Relaxed structures: Zn0.125Cd0.875Se/CdSe on GaSb(110)

Each layer is strained to the substrate's lattice, and an alloy is one quasirandom cell.

Bulk Zn0.125Cd0.875Se, strained in its (110) plane (14 Cd, 16 Se and 2 Zn atoms), relaxed in r2SCAN+rVV10:
32
Lattice="8.6394 0 0 0 12.218 0 0 0 8.4892" pbc="T T T"
Zn 0.027 0.041 1.038
Cd 4.307 0.01 1.032
Se 2.159 4.481 0.953
Cd 0.026 6.059 1.042
Cd 4.288 6.071 1.044
Se 6.603 10.847 1.046
Se 6.476 4.586 1.058
Se 2.044 10.813 1.06
Se 0.002 1.437 3.076
Cd 2.14 9.179 3.15
Cd 6.498 9.195 3.147
Se 4.319 1.536 3.182
Cd 2.132 3.017 3.172
Cd 6.508 3.006 3.165
Se 0.005 7.614 3.182
Se 4.313 7.648 3.176
Cd 0.017 0.036 5.337
Cd 4.3 0.024 5.337
Se 6.481 4.554 5.307
Cd 0.024 6.05 5.322
Cd 4.286 6.062 5.324
Se 2.157 10.704 5.303
Se 6.479 10.739 5.308
Se 2.147 4.449 5.424
Se 4.209 1.637 7.432
Cd 6.509 2.992 7.445
Se 8.636 7.645 7.426
Se 4.317 7.679 7.435
Se 0.12 1.54 7.54
Zn 2.147 3.012 7.454
Cd 2.139 9.189 7.458
Cd 6.496 9.199 7.455

A superlattice of the two layers (60 Cd, 64 Se and 4 Zn atoms), relaxed in r2SCAN:
128
Lattice="8.6394 0 0 0 12.218 0 0 0 34.2845" pbc="T T T"
Se 6.478 4.594 1.023
Cd 0.002 6.11 1.041
Se 2.049 10.796 1.027
Se 6.603 10.795 1.045
Cd 4.324 12.191 1.022
Se 2.161 4.585 1.075
Cd 4.317 6.121 1.054
Zn 0.013 12.205 1.056
Se 0.004 1.435 3.058
Cd 6.508 3.008 3.135
Cd 2.142 9.191 3.139
Se 4.32 1.53 3.154
Cd 2.136 3.015 3.208
Se 0.002 7.634 3.2
Se 4.319 7.67 3.198
Cd 6.5 9.203 3.171
Cd 0.019 0.046 5.328
Cd 4.3 0.038 5.33
Se 6.482 4.55 5.287
Cd 0.023 6.051 5.325
Cd 4.29 6.063 5.327
Se 2.159 10.716 5.295
Se 6.48 10.757 5.322
Se 2.15 4.456 5.446
Se 4.211 1.642 7.436
Cd 6.51 3 7.437
Se 4.32 7.688 7.433
Se 8.638 7.653 7.428
Se 0.122 1.551 7.53
Zn 2.152 3.015 7.465
Cd 2.141 9.199 7.453
Cd 6.498 9.207 7.461
Se 2.164 4.492 9.448
Zn 0.03 0.048 9.511
Cd 4.31 0.015 9.53
Se 6.478 4.593 9.543
Cd 0.029 6.067 9.536
Cd 4.292 6.083 9.531
Se 2.046 10.821 9.548
Se 6.607 10.857 9.54
Se 0.006 1.446 11.541
Cd 6.508 3.008 11.65
Cd 2.142 9.196 11.647
Cd 6.505 9.211 11.645
Se 4.322 1.531 11.692
Cd 2.14 3.018 11.659
Se 0.008 7.629 11.677
Se 4.318 7.674 11.654
Cd 0.02 0.04 13.792
Se 6.479 4.573 13.781
Cd 0.024 6.065 13.818
Cd 4.292 6.075 13.786
Se 2.158 10.704 13.819
Se 6.481 10.742 13.82
Cd 4.3 0.031 13.862
Se 2.157 4.478 13.888
Se 0.115 1.645 15.911
Cd 6.48 3.043 15.938
Zn 2.159 3.053 15.912
Se 4.319 7.631 15.926
Se 8.635 7.635 15.944
Cd 6.478 9.166 15.942
Se 4.201 1.651 15.96
Cd 2.156 9.154 15.956
Se 2.155 4.478 17.933
Cd 0.016 0.045 18.044
Cd 4.298 0.039 18.069
Se 6.477 4.573 18.095
Cd 0.025 6.058 18.063
Cd 4.288 6.058 18.05
Se 2.156 10.704 18.094
Se 6.478 10.744 18.067
Se 4.316 1.532 20.249
Se 8.638 1.526 20.238
Cd 2.156 3.058 20.177
Se 0 7.616 20.208
Se 4.315 7.614 20.202
Cd 2.158 9.149 20.236
Cd 6.477 9.155 20.202
Cd 6.479 3.05 20.251
Se 2.157 4.573 22.356
Se 6.478 4.582 22.404
Cd 0 6.106 22.383
Cd 4.315 6.108 22.383
Se 2.157 10.679 22.394
Se 6.477 10.672 22.376
Cd 4.318 12.205 22.392
Cd 8.636 12.208 22.395
Se 4.316 1.521 24.547
Cd 2.156 3.052 24.53
Se 8.638 7.628 24.547
Cd 6.478 9.155 24.546
Se 8.638 1.515 24.56
Cd 6.479 3.045 24.556
Se 4.317 7.626 24.552
Cd 2.158 9.156 24.555
Cd 8.638 -0.001 26.735
Se 2.157 4.568 26.704
Se 6.479 4.573 26.716
Cd -0.001 6.099 26.706
Cd 4.317 6.098 26.715
Se 2.157 10.683 26.715
Se 6.479 10.681 26.71
Cd 4.318 12.21 26.706
Se 4.318 1.531 28.857
Se 8.638 1.522 28.908
Cd 2.156 3.057 28.88
Cd 6.48 3.055 28.881
Se 4.318 7.612 28.888
Se 8.638 7.619 28.87
Cd 2.159 9.146 28.869
Cd 6.478 9.147 28.869
Cd 0 6.096 31.034
Se 2.158 10.692 31.013
Se 6.481 10.688 31.02
Cd 4.32 12.211 31.004
Cd 8.638 0.001 31.08
Se 2.156 4.559 31.066
Se 6.482 4.564 31.055
Cd 4.318 6.102 31.068
Se 4.32 1.518 33.161
Cd 2.133 3.008 33.222
Cd 6.509 3.003 33.199
Se 0.001 7.647 33.177
Se 4.32 7.687 33.204
Cd 2.142 9.199 33.192
Cd 6.499 9.199 33.208
Se 0.002 1.421 33.326
